Relaxed structures: Cd0.0625Mg0.9375S0.125Te0.875/CdS0.375Te0.625 on CdTe(001)

Each layer is strained to the substrate's lattice, and an alloy is one quasirandom cell.

Bulk Cd0.0625Mg0.9375S0.125Te0.875, strained in its (001) plane (1 Cd, 15 Mg, 2 S and 14 Te atoms), relaxed in r2SCAN+rVV10:
32
Lattice="9.232 0 0 0 9.232 0 0 0 12.1751" pbc="T T T"
Cd 0.03 0.035 0.841
Mg 4.6 0.003 0.768
Mg 4.436 4.613 0.936
Mg 0.222 4.61 0.992
Te 6.907 4.546 2.289
Te 2.374 0.043 2.422
Te 6.87 0.025 2.371
S 2.359 4.586 2.36
Mg 2.349 6.742 3.664
Mg 2.485 2.506 3.82
Mg 6.912 6.868 3.785
Mg 6.73 2.316 3.958
Te 0.026 2.337 5.233
Te 0.045 6.892 5.248
S 4.578 2.349 5.269
Te 4.592 6.892 5.305
Mg 4.595 0.186 6.618
Mg 4.62 4.437 6.674
Mg 0.003 0.007 6.776
Mg 9.23 4.608 6.834
Te 2.344 0.019 8.289
Te 6.875 0.018 8.305
Te 2.352 4.598 8.303
Te 6.88 4.594 8.324
Mg 2.308 6.928 9.849
Mg 2.307 2.306 9.866
Mg 6.922 2.312 9.924
Mg 6.872 6.913 9.907
Te 0.032 2.391 11.459
Te 4.584 2.351 11.465
Te 0.012 6.87 11.469
Te 4.563 6.881 11.479

A superlattice of the two layers (26 Cd, 22 Mg, 15 S and 33 Te atoms), relaxed in r2SCAN:
96
Lattice="9.232 0 0 0 9.232 0 0 0 35.9097" pbc="T T T"
Mg 4.544 0.014 0.49
Mg 4.396 4.589 0.677
Cd 0.079 0.18 0.808
Mg 0.247 4.377 0.909
Te 6.865 4.535 2.086
Te 6.812 0.069 2.151
S 2.399 4.53 2.224
Te 2.448 0.05 2.313
Mg 2.352 6.703 3.502
Mg 6.904 6.891 3.586
Mg 2.547 2.496 3.717
Mg 6.697 2.339 3.808
Te 0.024 2.336 5.081
Te 0.033 6.89 5.093
S 4.601 2.349 5.2
Te 4.603 6.885 5.169
Mg 4.598 0.18 6.537
Mg 4.629 4.441 6.601
Mg 0.017 0.009 6.652
Mg 0.001 4.601 6.705
Te 2.34 0.02 8.221
Te 6.896 0.022 8.222
Te 2.343 4.592 8.237
Te 6.9 4.592 8.244
Mg 2.314 2.3 9.843
Mg 2.329 6.926 9.811
Mg 6.909 6.909 9.835
Mg 6.924 2.319 9.868
Te 0.018 2.374 11.441
Te 0.019 6.854 11.443
Te 4.604 6.887 11.449
Te 4.603 2.342 11.457
Cd 9.222 0.014 13.019
Mg 4.63 9.228 12.974
Mg 4.456 4.617 13.112
Mg 0.179 4.588 13.166
S 2.345 4.583 14.502
Te 2.363 0.022 14.583
Te 6.902 4.583 14.576
Te 6.872 0.035 14.654
Mg 2.324 6.716 15.831
Mg 2.485 2.506 15.971
Mg 6.917 6.897 16.139
Mg 6.711 2.346 16.27
Te 0.094 2.354 17.477
S 4.493 2.364 17.457
Te 0.115 6.886 17.547
Te 4.504 6.891 17.556
Cd 4.387 0.19 18.943
Cd 4.425 4.445 19.045
Cd 0.246 0.035 19.106
Cd 0.212 4.586 19.212
Te 6.876 0.067 20.398
Te 6.877 4.557 20.505
S 2.379 0.066 20.574
S 2.378 4.557 20.625
Cd 2.462 6.938 21.815
Cd 2.333 2.299 21.977
Cd 6.738 6.959 21.963
Cd 6.91 2.277 22.15
S 0.044 2.302 23.312
S 4.574 2.301 23.344
Te 0.028 6.934 23.325
S 4.56 6.934 23.339
Cd 4.6 0.006 24.622
Cd 4.603 4.612 24.61
Cd 0.006 0.179 24.781
Cd 0.005 4.441 24.769
Te 2.356 0.056 26.344
Te 2.357 4.563 26.344
Te 6.87 0.055 26.359
Te 6.871 4.565 26.357
Cd 2.31 6.929 27.891
Cd 6.919 6.926 27.96
Cd 2.475 2.305 28.059
Cd 6.732 2.308 28.119
Te 0.029 2.296 29.554
S 4.566 2.297 29.578
Te 0.039 6.94 29.587
Te 4.576 6.94 29.588
Cd 4.458 4.452 31.026
Cd 4.484 0.17 31.08
Cd 0.16 0.02 31.248
Cd 0.185 4.601 31.196
Te 6.877 4.567 32.54
S 2.377 0.054 32.601
S 2.379 4.568 32.561
Te 6.877 0.06 32.667
Cd 2.446 6.916 33.81
Cd 2.33 2.322 33.944
Cd 6.739 6.873 34.142
Cd 6.914 2.381 34.303
S 4.498 2.349 35.402
S 0.119 2.395 35.356
Te 0.091 6.852 35.4
S 4.485 6.88 35.422
